Relaxed structures: F-43m BeSe(110) on R-3m Bi2Se3(0001)

4 cells of BeSe(110) on 5 of Bi2Se3(0001), with [1-10] along [10-10]; the film is strained by +0.6% and −1.5% in the plane and +0.2% along its normal. The learned potential PET-MAD placed the film on the substrate, for up to three pairs of terminations. DFT then relaxed up to 6 Å on each side of the interface, with the rest of the substrate held and the rest of the film rigid, and the same atoms of each slab alone.

The interface (40 Be, 30 Bi and 85 Se atoms), relaxed in r2SCAN+rVV10:
155
Lattice="0 7.1838 0 -10.3689 -3.5919 0 0 0 60.48" pbc="T T F"
Se -10.361 -3.585 7.222
Se -8.287 0.007 7.222
Se -4.139 0.007 7.222
Se -6.213 3.599 7.222
Se -2.066 3.599 7.222
Bi -8.289 -2.388 8.76
Bi -10.363 1.204 8.76
Bi -6.215 1.204 8.76
Bi -2.067 1.204 8.76
Bi -4.141 4.795 8.76
Se -10.364 -1.194 10.697
Se -6.216 -1.194 10.697
Se -8.29 2.398 10.697
Se -4.143 2.398 10.697
Se -2.069 5.99 10.697
Bi -8.295 0 12.616
Bi -4.148 0 12.616
Bi 0 0 12.616
Bi -6.221 3.592 12.616
Bi -2.074 3.592 12.616
Se -8.295 -2.395 14.175
Se -6.221 1.197 14.175
Se -2.074 1.197 14.175
Se -4.148 4.789 14.175
Se 0 4.789 14.175
Se -6.221 -1.197 16.921
Se -8.295 2.395 16.921
Se -4.148 2.395 16.921
Se 0 2.395 16.921
Se -2.074 5.986 16.921
Bi -8.295 0 18.48
Bi -4.148 0 18.48
Bi 0 0 18.48
Bi -6.221 3.592 18.48
Bi -2.074 3.592 18.48
Se -8.295 -2.395 20.416
Se -6.221 1.197 20.416
Se -2.074 1.197 20.416
Se -4.148 4.789 20.416
Se 0 4.789 20.416
Bi -6.221 -1.197 22.351
Bi -8.295 2.395 22.351
Bi -4.148 2.395 22.351
Bi 0 2.395 22.351
Bi -2.074 5.986 22.351
Se -8.295 0 23.91
Se -4.148 0 23.91
Se 0 0 23.91
Se -6.221 3.592 23.91
Se -2.074 3.592 23.91
Se -8.295 -2.395 26.656
Se -6.221 1.197 26.656
Se -2.074 1.197 26.656
Se -4.148 4.789 26.656
Se 0 4.789 26.656
Bi -6.221 -1.197 28.215
Bi -8.295 2.395 28.215
Bi -4.148 2.395 28.215
Bi 0 2.395 28.215
Bi -2.074 5.986 28.215
Se -4.157 -0.007 30.138
Se -10.365 3.58 30.121
Se -6.215 3.585 30.141
Se -8.3 0.003 30.166
Se -2.072 3.598 30.164
Bi -2.075 1.169 32.043
Bi -8.289 -2.412 32.055
Bi -6.23 1.176 32.089
Bi -4.147 4.784 32.09
Bi -0.007 4.783 32.108
Se -6.26 -1.208 33.629
Se -4.108 2.382 33.592
Se -0.009 2.379 33.571
Se -8.274 2.388 33.657
Se -2.096 5.982 33.667
Se -10.1 -3.053 36.656
Se -10.1 0.547 36.664
Se -4.913 0.54 36.658
Se -4.916 4.136 36.661
Be -9.064 -1.254 37.181
Be -3.866 -1.254 37.168
Be -9.042 2.339 37.157
Be -3.872 2.339 37.173
Be -6.116 0.54 38.53
Be -0.931 0.54 38.53
Be -6.117 4.136 38.532
Be -0.932 4.136 38.534
Se -7.425 -1.254 38.59
Se -7.419 2.338 38.586
Se -2.237 2.338 38.588
Se -2.238 5.93 38.589
Se -10.03 -3.051 40.4
Be -8.722 -1.254 40.423
Se -10.03 0.542 40.401
Se -4.846 0.541 40.4
Be -8.72 2.337 40.419
Be -3.536 2.337 40.42
Se -4.846 4.134 40.401
Be -3.536 5.93 40.421
Se -7.428 -1.254 42.228
Be -6.125 0.541 42.228
Be -0.94 0.541 42.228
Se -7.428 2.338 42.228
Se -2.244 2.338 42.228
Be -6.125 4.133 42.228
Be -0.94 4.133 42.228
Se -2.244 5.93 42.228
Se -10.021 -3.049 44.054
Be -8.717 -1.255 44.054
Se -10.021 0.542 44.054
Se -4.836 0.542 44.054
Be -8.717 2.337 44.054
Be -3.532 2.337 44.054
Se -4.836 4.134 44.054
Be -3.532 5.929 44.054
Se -7.428 -1.254 45.879
Be -6.125 0.541 45.879
Be -0.94 0.541 45.879
Se -7.428 2.338 45.879
Se -2.244 2.338 45.879
Be -6.125 4.133 45.879
Be -0.94 4.133 45.879
Se -2.244 5.93 45.879
Se -10.021 -3.049 47.705
Be -8.717 -1.255 47.705
Se -10.021 0.542 47.705
Se -4.836 0.542 47.705
Be -8.717 2.337 47.705
Be -3.532 2.337 47.705
Se -4.836 4.134 47.705
Be -3.532 5.929 47.705
Se -7.437 -1.255 49.527
Be -6.131 0.541 49.504
Be -0.947 0.541 49.504
Se -7.437 2.337 49.527
Se -2.253 2.337 49.527
Be -6.131 4.133 49.504
Be -0.947 4.133 49.504
Se -2.253 5.929 49.527
Se -10.017 -3.052 51.333
Se -10.017 0.54 51.333
Se -4.833 0.54 51.333
Se -4.833 4.132 51.333
Be -8.708 -1.256 51.397
Be -8.708 2.336 51.397
Be -3.523 2.336 51.397
Be -3.523 5.927 51.397
Be -6.497 0.538 52.723
Be -1.312 0.538 52.723
Be -6.497 4.129 52.723
Be -1.312 4.129 52.723
Se -7.514 -1.258 53.276
Se -7.514 2.334 53.276
Se -2.33 2.334 53.276
Se -2.33 5.926 53.276

The strained slab of F-43m BeSe(110) alone (40 Be and 40 Se atoms), relaxed in r2SCAN+rVV10:
80
Lattice="0 7.1838 0 -10.3689 -3.5919 0 0 0 30.24" pbc="T T F"
Se -10.103 -3.057 6.81
Se -10.104 0.535 6.811
Se -4.918 0.535 6.811
Se -4.919 4.127 6.81
Be -9.084 -1.261 7.365
Be -3.9 -1.261 7.364
Be -9.085 2.33 7.365
Be -3.899 2.331 7.364
Be -6.113 0.537 8.689
Be -0.927 0.537 8.689
Be -6.113 4.129 8.689
Be -0.929 4.129 8.689
Se -7.421 -1.258 8.754
Se -7.421 2.333 8.754
Se -2.236 2.333 8.753
Se -2.237 5.925 8.753
Se -10.024 -3.054 10.558
Be -8.717 -1.257 10.583
Se -10.025 0.538 10.558
Se -4.84 0.538 10.558
Be -8.717 2.334 10.582
Be -3.533 2.334 10.582
Se -4.84 4.13 10.558
Be -3.533 5.926 10.582
Se -7.422 -1.256 12.382
Be -6.119 0.538 12.382
Be -0.934 0.538 12.382
Se -7.422 2.336 12.382
Se -2.238 2.336 12.382
Be -6.119 4.13 12.382
Be -0.934 4.13 12.382
Se -2.238 5.928 12.382
Se -10.015 -3.052 14.208
Be -8.711 -1.258 14.208
Se -10.015 0.54 14.208
Se -4.83 0.54 14.208
Be -8.711 2.334 14.208
Be -3.526 2.334 14.208
Se -4.83 4.132 14.208
Be -3.526 5.926 14.208
Se -7.422 -1.256 16.033
Be -6.119 0.538 16.033
Be -0.934 0.538 16.033
Se -7.422 2.336 16.033
Se -2.238 2.336 16.033
Be -6.119 4.13 16.033
Be -0.934 4.13 16.033
Se -2.238 5.928 16.033
Se -10.015 -3.052 17.859
Be -8.711 -1.258 17.859
Se -10.015 0.54 17.859
Se -4.83 0.54 17.859
Be -8.711 2.334 17.859
Be -3.526 2.334 17.859
Se -4.83 4.132 17.859
Be -3.526 5.926 17.859
Se -7.431 -1.258 19.681
Be -6.125 0.538 19.659
Be -0.941 0.538 19.659
Se -7.431 2.334 19.681
Se -2.247 2.334 19.681
Be -6.125 4.13 19.659
Be -0.941 4.13 19.659
Se -2.247 5.926 19.681
Se -10.011 -3.055 21.487
Se -10.011 0.537 21.487
Se -4.827 0.537 21.487
Se -4.827 4.129 21.487
Be -8.702 -1.259 21.551
Be -8.702 2.333 21.551
Be -3.517 2.333 21.551
Be -3.517 5.925 21.551
Be -6.491 0.535 22.877
Be -1.306 0.535 22.877
Be -6.491 4.127 22.877
Be -1.306 4.127 22.877
Se -7.508 -1.261 23.43
Se -7.508 2.331 23.43
Se -2.324 2.331 23.43
Se -2.324 5.923 23.43
